Relaxed surfaces of TaS2 (P-3m1)

Miller indices refer to the conventional cell with roughly a = 3.4 Å, c = 6.0 Å. A slab's termination, or an adsorbate's site, needn't be the most stable one. Unless it was free, the lattice is the bulk crystal's, which may come from another functional.

A (0001) slab (6 S and 3 Ta atoms), relaxed in r2SCAN+rVV10:
9
Lattice="3.3652 0 0 -1.6826 2.9143 0 0 0 29.8466" pbc="T T F"
S 1.683 0.971 7.43
Ta 0 0 8.951
S 0 1.943 10.468
S 1.683 0.971 13.404
Ta 0 0 14.923
S 0 1.943 16.443
S 1.683 0.971 19.379
Ta 0 0 20.895
S 0 1.943 22.417

A (30-31) slab (26 S and 13 Ta atoms), relaxed in r2SCAN+rVV10:
39
Lattice="3.3652 0 0 1.6826 18.096 0 0 0 28.8122" pbc="T T F"
S 3.365 4.742 7.276
S 3.365 10.496 8.271
Ta 1.683 5.3 8.872
S 3.365 16.384 9.194
S 3.365 6.749 9.887
Ta 1.683 11.11 9.853
S 1.683 3.594 10.411
S 3.365 12.604 10.792
Ta 1.683 16.978 10.783
S 1.683 9.423 11.406
S 1.683 0.369 11.734
Ta 3.365 4.94 11.799
S 1.683 15.286 12.33
Ta 3.365 10.818 12.707
S 1.683 6.363 12.776
S 3.365 3.06 13.248
Ta 3.365 16.676 13.638
S 1.683 12.276 13.675
S 3.365 8.896 14.207
Ta 1.683 4.468 14.406
S 3.365 0.039 14.605
S 3.365 14.755 15.137
Ta 1.683 10.355 15.174
S 3.365 5.875 15.565
S 1.683 2.572 16.036
Ta 1.683 16.213 16.105
S 3.365 11.745 16.483
Ta 3.365 3.995 17.013
S 1.683 8.566 17.078
S 3.365 17.608 17.406
Ta 3.365 10.053 18.029
S 1.683 14.427 18.02
S 1.683 5.341 18.401
S 3.365 2.186 18.925
Ta 3.365 15.921 18.959
S 1.683 10.647 19.618
Ta 1.683 3.635 19.94
S 1.683 16.535 20.541
S 3.365 4.193 21.536

A (03-31) slab (26 S and 13 Ta atoms), relaxed in r2SCAN+rVV10:
39
Lattice="3.3652 0 0 -1.6826 18.096 0 0 0 27.833" pbc="T T F"
S 0 5.358 7.089
S 1.683 17.498 8.052
Ta 1.683 6.41 8.416
S 0 8.108 8.924
S 1.683 11.561 9.036
Ta 1.683 0.461 9.376
S 0 2.17 9.823
S 1.683 5.267 10.4
Ta 0 12.636 10.352
S 1.683 14.345 10.789
Ta 0 6.972 11.297
S 0 17.412 11.361
S 1.683 8.628 11.793
Ta 0 1.038 12.187
S 0 11.505 12.344
S 1.683 2.728 12.663
S 0 5.6 13.232
Ta 1.683 13.225 13.16
S 0 14.912 13.637
Ta 1.683 7.284 13.916
S 1.683 17.751 14.196
S 0 8.967 14.601
Ta 1.683 1.342 14.673
S 1.683 11.839 15.17
S 0 3.062 15.489
Ta 0 13.529 15.646
S 1.683 5.939 16.04
Ta 0 7.595 16.536
S 1.683 15.252 16.472
S 1.683 0.222 17.044
S 1.683 9.3 17.433
Ta 0 1.931 17.481
S 0 12.397 18.01
Ta 1.683 14.106 18.457
S 1.683 3.006 18.797
S 0 6.459 18.909
Ta 1.683 8.157 19.417
S 0 15.165 19.781
S 0 9.209 20.744

A (01-12) slab (16 S and 8 Ta atoms), relaxed in r2SCAN+rVV10:
24
Lattice="3.3652 0 0 0 8.3315 0 0 0 30.2154" pbc="T T F"
S 1.683 1.65 7.455
S 1.683 6.696 7.722
Ta 0 0.01 8.13
S 0 3.84 9.397
Ta 1.683 2.194 10.008
S 0 0.318 10.401
S 1.683 5.815 11.539
Ta 0 3.969 11.848
S 1.683 2.288 12.432
S 0 7.81 13.784
Ta 1.683 6.004 13.908
S 0 4.323 14.389
S 1.683 1.617 15.827
Ta 0 8.268 16.307
S 1.683 6.461 16.432
S 0 3.652 17.783
Ta 1.683 1.971 18.368
S 0 0.125 18.677
S 1.683 5.622 19.815
Ta 0 3.746 20.207
S 1.683 2.1 20.818
Ta 1.683 5.93 22.085
S 0 7.576 22.494
S 0 4.29 22.761

A (10-11) slab (14 S and 7 Ta atoms), relaxed in r2SCAN+rVV10:
21
Lattice="3.3652 0 0 1.6826 6.6283 0 0 0 33.6867" pbc="T T F"
S 3.365 3.813 7.441
Ta 1.683 3.882 9.13
S 1.683 1.798 10.103
S 3.365 5.019 10.486
Ta 3.365 2.768 11.745
S 3.365 0.498 12.666
S 1.683 3.839 13.142
Ta 1.683 1.596 14.053
S 3.365 5.972 15.295
S 3.365 2.404 15.723
Ta 3.365 0.222 16.843
S 1.683 4.667 17.964
S 1.683 1.099 18.391
Ta 3.365 5.476 19.634
S 3.365 3.232 20.545
S 1.683 6.574 21.02
Ta 1.683 4.303 21.941
S 1.683 2.052 23.201
S 3.365 5.273 23.584
Ta 3.365 3.189 24.557
S 1.683 3.259 26.246

A (10-12) slab (16 S and 8 Ta atoms), relaxed in r2SCAN+rVV10:
24
Lattice="3.3652 0 0 0 8.3315 0 0 0 32.9919" pbc="T T F"
S 0 2.436 7.665
Ta 1.683 1.964 9.289
S 1.683 8.014 9.571
S 0 2.612 10.933
Ta 0 0.074 11.451
S 0 5.975 11.561
S 1.683 0.684 13.094
Ta 1.683 6.575 13.245
S 1.683 4.05 13.656
S 0 6.924 15.085
Ta 0 4.561 15.332
S 0 2.063 15.858
S 1.683 4.759 17.134
Ta 1.683 2.26 17.66
S 1.683 8.229 17.907
S 0 2.772 19.336
Ta 0 0.247 19.747
S 0 6.138 19.898
S 1.683 0.846 21.43
Ta 1.683 6.748 21.541
S 1.683 4.209 22.059
S 0 7.139 23.421
Ta 0 4.857 23.703
S 1.683 4.385 25.327

A (20-21) slab (20 S and 10 Ta atoms), relaxed in r2SCAN+rVV10:
30
Lattice="3.3652 0 0 1.6826 12.258 0 0 0 30.2483" pbc="T T F"
S 3.365 4.487 7.329
S 3.365 10.111 8.757
Ta 1.683 4.926 8.963
S 3.365 6.297 10.081
S 1.683 3.11 10.369
Ta 1.683 10.626 10.373
S 3.365 12.03 11.453
S 1.683 8.86 11.832
Ta 3.365 4.351 11.851
S 1.683 5.704 12.928
S 3.365 2.363 13.155
Ta 3.365 10.139 13.274
S 1.683 11.502 14.334
Ta 1.683 3.688 14.407
S 3.365 8.173 14.596
S 3.365 5.017 15.652
Ta 1.683 9.503 15.842
S 1.682 1.688 15.915
Ta 3.365 3.051 16.974
S 3.365 10.828 17.093
S 1.682 7.486 17.32
S 1.682 4.33 18.417
Ta 3.365 8.84 18.397
S 3.365 1.161 18.796
Ta 1.683 2.564 19.875
S 1.682 10.081 19.879
S 3.365 6.893 20.167
Ta 1.683 8.264 21.286
S 3.365 3.079 21.492
S 3.365 8.704 22.919

A (01-11) slab (14 S and 7 Ta atoms), relaxed in r2SCAN+rVV10:
21
Lattice="3.3652 0 0 -1.6826 6.6283 0 0 0 31.0134" pbc="T T F"
S 0 5.207 6.97
S 1.683 1.77 7.796
Ta 1.683 6.626 7.899
S 1.683 6.14 10.14
Ta 1.683 1.4 10.362
S 0 3.161 10.367
S 1.683 0.714 12.721
Ta 0 2.483 12.701
S 1.683 4.295 13.098
S 0 2.083 15.243
Ta 1.683 3.844 15.507
S 0 5.605 15.77
S 1.683 3.393 17.915
S 0 0.346 18.292
Ta 0 5.205 18.312
S 0 4.527 20.646
Ta 1.683 6.288 20.651
S 1.683 1.548 20.874
Ta 1.683 1.062 23.115
S 1.683 5.918 23.217
S 0 2.481 24.043
